Relaxed structures: NaLiSc2Te4

One point defect at a time was put into NaLiSc2Te4: Li vacancy; Te vacancy (next to 2 Li and 4 Sc). The perfect cell has 32 atoms. Its lattice was held, and the atoms relaxed.

A neutral Li vacancy in NaLiSc2Te4 (P4/mmm), 32-atom cell, relaxed in PBE (GPAW):
{"group": "I4/mmm", "cell": {"a": 12.039, "c": 11.687}, "sites": [["Li", "2a", 0, 0, 0], ["Li", "4c", 0, 0.5, 0], ["Na", "8h", 0.2497, 0.2497, 0.5], ["Sc", "16n", 0, 0.2488, 0.2521], ["Te", "4d", 0, 0.5, 0.25], ["Te", "4e", 0, 0, 0.258], ["Te", "8f", 0.25, 0.25, 0.25], ["Te", "8i", 0, 0.2489, 0], ["Te", "8j", 0, 0.2541, 0.5]]}

A neutral Te vacancy (next to 2 Li and 4 Sc) in NaLiSc2Te4 (P4/mmm), 32-atom cell, relaxed in PBE (GPAW):
{"group": "I4/mmm", "cell": {"a": 12.039, "c": 11.687}, "sites": [["Li", "4d", 0, 0.5, 0.25], ["Li", "4e", 0, 0, 0.2597], ["Na", "8f", 0.25, 0.25, 0.25], ["Sc", "8i", 0, 0.2709, 0], ["Sc", "8j", 0, 0.244, 0.5], ["Te", "2b", 0, 0, 0.5], ["Te", "4c", 0, 0.5, 0], ["Te", "8h", 0.2483, 0.2483, 0], ["Te", "16n", 0, 0.2448, 0.2454]]}
